Relaxed crystal structures

BaLaInO4 (Pca21), relaxed in HSE06:
{"group": "Pca2_1", "cell": {"a": 12.979, "b": 5.984, "c": 5.887}, "sites": [["Ba", "4a", 0.1463, 0.2287, 0], ["La", "4a", 0.1443, 0.692, 0.4833], ["In", "4a", -0.0014, 0.2436, 0.4938], ["O", "4a", 0.0147, 0.4729, 0.7699], ["O", "4a", 0.0316, 0.9517, 0.6949], ["O", "4a", 0.164, 0.3058, 0.4528], ["O", "4a", 0.1759, 0.7542, 0.0856]]}

BaLaGaO4 (Cmc21), relaxed in HSE06:
{"group": "Cmc2_1", "cell": {"a": 5.451, "b": 13.401, "c": 5.546}, "sites": [["Ba", "4a", 0, 0.1024, 0], ["La", "4a", 0, 0.3886, 0.0159], ["Ga", "4a", 0, 0.2348, 0.4999], ["O", "4a", 0, 0.0933, 0.5077], ["O", "4a", 0, 0.4395, 0.4202], ["O", "8b", 0.2468, 0.2549, 0.7507]]}

SrLaGaO4 (Cmcm), relaxed in HSE06:
{"group": "Cmcm", "cell": {"a": 5.432, "b": 12.592, "c": 5.431}, "sites": [["Sr", "4c", 0, 0.1056, 0.25], ["La", "4c", 0, 0.3894, 0.25], ["Ga", "4c", 0, 0.7555, 0.25], ["O", "4c", 0, 0.5766, 0.25], ["O", "4c", 0, 0.9127, 0.25], ["O", "8d", 0.25, 0.25, 0]]}

RaYInO4 (Pca21), relaxed in HSE06:
{"group": "Pca2_1", "cell": {"a": 13.875, "b": 5.711, "c": 5.801}, "sites": [["Ra", "4a", 0.1491, 0.2325, 0], ["Y", "4a", 0.1527, 0.7124, 0.4848], ["In", "4a", 0.0142, 0.2492, 0.4973], ["O", "4a", -0.0172, 0.4324, 0.7938], ["O", "4a", 0.0404, 0.9259, 0.7019], ["O", "4a", 0.1638, 0.3238, 0.5083], ["O", "4a", 0.2065, 0.7905, 0.1491]]}

BaYInO4 (Pca21), relaxed in HSE06:
{"group": "Pca2_1", "cell": {"a": 12.783, "b": 5.936, "c": 5.745}, "sites": [["Ba", "4a", 0.1487, 0.2192, 0], ["Y", "4a", 0.1473, 0.6836, 0.4767], ["In", "4a", -0.0015, 0.2446, 0.4966], ["O", "4a", 0.0053, 0.447, 0.7978], ["O", "4a", 0.0418, 0.93, 0.6807], ["O", "4a", 0.1639, 0.3183, 0.4696], ["O", "4a", 0.1838, 0.7597, 0.1085]]}

SrLaAlO4 (Cmcm), relaxed in HSE06:
{"group": "Cmcm", "cell": {"a": 5.302, "b": 12.548, "c": 5.303}, "sites": [["Sr", "4c", 0, 0.1053, 0.25], ["La", "4c", 0, 0.3886, 0.25], ["Al", "4c", 0, 0.7542, 0.25], ["O", "4c", 0, 0.5827, 0.25], ["O", "4c", 0, 0.9078, 0.25], ["O", "8d", 0.25, 0.25, 0]]}
